Relaxed surfaces of Ca3Al2Si3O12 (Ia-3d)

Miller indices refer to the conventional cell with roughly a = 11.8 Å. A slab's termination, or an adsorbate's site, needn't be the most stable one. Unless it was free, the lattice is the bulk crystal's, which may come from another functional.

A (110) slab (16 Al, 24 Ca, 96 O and 24 Si atoms), relaxed in r2SCAN:
160
Lattice="10.2586 0 0 -3.4195 9.6719 0 0 0 31.7721" pbc="T T F"
O 7.65 3.53 7.355
O 0.621 3.43 7.668
O 5.166 2.541 7.844
Al -0.997 4.129 7.776
O 5.688 5.166 7.897
Si 6.266 3.644 8.195
O -0.853 5.821 8.243
O 5.393 7.807 8.171
O 2.395 8.293 8.327
Ca 2.107 1.852 8.396
Ca 6.297 0.753 8.529
Ca -0.106 7.859 8.474
O 8.945 1.045 8.701
Si 5.084 6.351 8.776
Al 6.125 9.118 8.994
O -2.345 9.366 9.041
O 3.849 0.285 9.12
O 3.47 6.01 9.073
O -1.221 3.689 9.542
Si 2.689 7.41 9.614
Ca 0.858 4.749 9.656
Si 9.35 2.16 9.864
O 6.46 3.545 9.88
O 0.707 2.272 10.189
O 1.214 6.957 10.167
O 5.705 6.21 10.277
Ca 7.906 5.483 10.371
Si 4.17 0.726 10.631
O 3.253 2.091 10.736
Ca 4.387 4.124 10.692
O -1.352 7.674 10.673
Si -2.28 8.989 10.678
O 3.681 8.003 10.768
O 6.317 8.716 10.79
O 5.766 1.095 10.857
O 8.402 1.661 11.063
O 2.213 4.33 11.616
Al 1.742 2.435 11.747
Al 6.888 2.44 11.685
O -0.382 5.406 11.672
Al 0.128 7.232 11.733
Al 5.18 7.26 11.718
O 0.533 9.182 11.74
O 1.392 0.441 11.822
O 7.854 3.965 12.337
O 4.186 5.775 12.386
O 5.285 3.038 12.564
O 6.814 6.785 12.59
Ca 2.664 9.169 12.632
O 0.145 2.916 12.663
Si -0.833 4.255 12.741
Si 2.612 5.472 12.742
O 1.694 6.835 12.688
Ca 9.45 0.567 12.762
O 7.303 1.467 13.327
O 2.754 2.313 13.346
O 4.741 8.277 13.257
O -0.908 7.437 13.35
Ca 6.075 4.888 13.75
Ca 2.655 0.024 13.834
Si 4.333 2.464 13.793
Si -2.485 7.303 13.808
O 4.728 0.939 14.246
O -0.602 4.753 14.298
O 2.382 4.965 14.291
O -2.873 8.829 14.279
Si 4.328 7.906 14.816
O 9.32 1.389 14.939
Si 7.741 1.852 14.852
Ca 0.889 3.067 14.851
Ca 0.922 6.694 14.859
O 2.759 8.386 14.893
O 4.569 3.574 14.979
O 7.529 6.198 15.005
O 7.524 3.449 15.194
O 4.548 6.311 15.167
O 1.662 1.105 15.802
Al 0.073 0.046 15.899
Al 5.203 0.046 15.873
Al -1.656 4.875 15.897
Al 3.474 4.875 15.875
O 0.166 8.653 15.85
O 5.295 8.653 15.922
O 6.791 1.105 15.97
O 2.395 3.449 16.578
O -0.581 6.311 16.605
O 4.191 1.389 16.834
O -0.56 3.574 16.794
O 2.399 6.198 16.767
Si 2.611 1.852 16.92
Ca 6.018 3.067 16.921
Ca 6.052 6.694 16.913
O -2.37 8.386 16.879
Si -0.802 7.906 16.956
O 9.858 0.939 17.526
O 4.527 4.753 17.474
O 7.512 4.965 17.481
O 2.256 8.829 17.493
Ca 7.784 0.024 17.938
Si -0.796 2.464 17.979
Ca 0.945 4.888 18.022
Si 2.645 7.303 17.964
O 2.173 1.467 18.446
O 7.883 2.313 18.426
O 4.221 7.437 18.422
O -0.388 8.277 18.515
Ca 4.321 0.567 19.01
Si 4.296 4.255 19.031
Si 7.741 5.472 19.03
O 5.274 2.916 19.109
O 6.824 6.835 19.084
Ca -2.465 9.169 19.14
O 0.155 3.038 19.208
O 1.684 6.785 19.182
O 2.725 3.965 19.436
O -0.944 5.775 19.386
O 6.521 0.441 19.95
Al 6.871 2.435 20.025
Al 5.257 7.232 20.04
O 5.663 9.182 20.032
Al 1.759 2.44 20.087
O 4.748 5.406 20.1
Al 0.05 7.26 20.054
O 7.343 4.33 20.157
O 3.273 1.661 20.709
O 0.636 1.095 20.915
O 8.382 2.091 21.036
O -1.448 8.003 21.004
O 1.188 8.716 20.982
Si 9.3 0.726 21.141
Ca -0.742 4.124 21.08
O 3.778 7.674 21.1
Si 2.849 8.989 21.094
Ca 2.776 5.483 21.401
O 0.576 6.21 21.495
O 5.836 2.272 21.583
O 6.343 6.957 21.605
Si 4.221 2.16 21.908
O 1.33 3.545 21.892
Ca 5.987 4.749 22.116
O 3.908 3.689 22.23
Si -2.441 7.41 22.158
O 8.978 0.285 22.653
O -1.66 6.01 22.699
O 2.785 9.366 22.731
Al 0.995 9.118 22.778
Si -0.045 6.351 22.996
O 3.815 1.045 23.071
Ca 1.168 0.753 23.243
Ca 5.023 7.859 23.298
Ca 7.236 1.852 23.376
O -2.734 8.293 23.445
O 4.277 5.821 23.529
Si 1.136 3.644 23.577
O 0.264 7.807 23.601
O 0.037 2.541 23.928
O 0.559 5.166 23.875
Al 4.133 4.129 23.996
O 5.75 3.43 24.104
O 2.521 3.53 24.417

A (110) slab (16 Al, 24 Ca, 96 O and 24 Si atoms), relaxed in r2SCAN with the first 76 atoms held:
160
Lattice="10.2586 0 0 -3.4195 9.6719 0 0 0 31.1309" pbc="T T F"
O 1.246 0.553 11.812
Al 1.71 2.418 11.755
Al 6.839 2.418 11.755
Al 0 7.254 11.755
Al 5.129 7.254 11.755
O 0.464 9.119 11.812
O 7.826 3.913 12.454
O 4.142 5.759 12.454
O 5.235 2.997 12.644
O 6.733 6.675 12.644
O 0.106 2.898 12.701
O 1.604 6.774 12.701
Ca 9.404 0.604 12.802
Si -0.855 4.231 12.802
Si 2.565 5.44 12.802
Ca 2.565 9.067 12.802
O 7.303 1.436 13.342
O 4.666 8.236 13.342
O 2.697 2.275 13.399
O -0.987 7.397 13.399
Ca 2.565 0 13.849
Si 4.274 2.418 13.849
Ca 5.984 4.836 13.849
Si -2.565 7.254 13.849
O 4.666 0.883 14.299
O -2.956 8.789 14.299
O -0.629 4.726 14.356
O 2.339 4.946 14.356
Si 7.694 1.813 14.896
Ca 0.855 3.022 14.896
Ca 0.855 6.649 14.896
Si 4.274 7.858 14.896
O 9.271 1.352 14.998
O 2.697 8.32 14.998
O 4.5 3.517 15.055
O 7.468 6.155 15.055
O 7.468 3.407 15.245
O 4.5 6.265 15.245
Al 0 0 15.943
Al 5.129 0 15.943
O 1.604 1.059 15.886
Al -1.71 4.836 15.943
Al 3.42 4.836 15.943
O 0.106 8.613 15.886
O 6.733 1.059 16
O 5.235 8.613 16
O 2.339 3.407 16.642
O -0.629 6.265 16.642
O -0.629 3.517 16.832
O 2.339 6.155 16.832
O 4.142 1.352 16.889
O -2.432 8.32 16.889
Si 2.565 1.813 16.99
Ca 5.984 3.022 16.99
Ca 5.984 6.649 16.99
Si -0.855 7.858 16.99
O 4.5 4.726 17.53
O 7.468 4.946 17.53
O 9.795 0.883 17.587
O 2.173 8.789 17.587
Ca 7.694 0 18.037
Si -0.855 2.418 18.037
Ca 0.855 4.836 18.037
Si 2.565 7.254 18.037
O 2.173 1.436 18.544
O 7.826 2.275 18.487
O 4.142 7.397 18.487
O -0.464 8.236 18.544
Ca 4.274 0.604 19.084
Si 4.274 4.231 19.084
Si 7.694 5.44 19.084
Ca -2.565 9.067 19.084
O 5.235 2.898 19.186
O 0.106 2.997 19.243
O 1.604 6.675 19.243
O 6.733 6.774 19.186
O 7.069 3.769 7.485
O 4.899 5.903 7.485
O 2.162 3.929 7.618
O -0.452 5.743 7.618
Al 3.611 4.799 7.883
Al 8.357 4.872 7.883
Al 5.221 0.042 7.978
Al 6.747 9.63 7.978
O 6.289 1.379 8.223
O 5.68 8.293 8.223
O 4.547 3.358 8.441
O 7.422 6.314 8.441
O 9.298 1.384 8.463
Ca 2.464 1.972 8.514
Si 6.145 2.992 8.542
Si 5.823 6.68 8.542
Ca -0.755 7.7 8.514
O 2.671 8.288 8.463
O 3.957 0.145 9.183
O -2.247 9.526 9.183
O -1.304 3.924 9.324
Ca 0.855 4.836 9.272
O 3.014 5.748 9.324
Ca 7.694 0 9.63
Si -0.834 2.431 9.734
Si 2.544 7.241 9.734
O 0.752 2.58 10.092
O 6.426 3.368 10.137
O 5.542 6.304 10.137
O 0.958 7.092 10.092
Si 4.23 0.641 10.754
O 3.282 1.966 10.777
Ca 4.302 4.169 10.769
Ca 7.666 5.503 10.769
O -1.572 7.706 10.777
Si -2.521 9.031 10.754
O 8.452 1.775 10.873
O 3.516 7.897 10.873
O 5.822 0.933 11.018
O 6.146 8.739 11.018
O 2.196 4.273 11.703
O -0.487 5.398 11.703
O 2.706 3.903 19.443
O -0.996 5.769 19.443
O 6.362 0.527 20.007
O 5.607 9.145 20.007
Al 6.854 2.401 20.105
O 7.302 4.267 20.141
O 4.666 5.405 20.141
Al 5.114 7.271 20.105
Al 1.73 2.406 20.159
Al -0.02 7.266 20.159
O 0.678 0.99 20.938
O 1.032 8.681 20.938
O 8.396 1.946 21.042
O 3.572 7.726 21.042
O 3.312 1.78 21.053
O -1.602 7.892 21.053
Si 9.353 0.616 21.157
Si 2.616 9.056 21.157
Ca -0.932 4.317 21.354
Ca 2.642 5.355 21.354
O 5.937 2.577 21.719
O 1.214 3.435 21.71
O 0.496 6.237 21.71
O 6.032 7.095 21.719
Ca 5.984 4.836 21.972
Si 4.324 2.43 22.197
Si 7.644 7.242 22.197
O 3.981 3.963 22.558
O 7.987 5.709 22.558
O 9.034 0.111 22.666
O 2.934 9.561 22.666
Ca 2.565 0 22.866
Si 0.714 2.651 23.041
Si 0.996 7.021 23.041
Ca 7.509 1.734 23.221
Ca 4.46 7.938 23.221
O 4.416 1.407 23.448
O -0.775 3.04 23.371
O 2.484 6.632 23.371
O -2.706 8.265 23.448
O 1.651 1.773 23.885
O 0.058 7.899 23.885
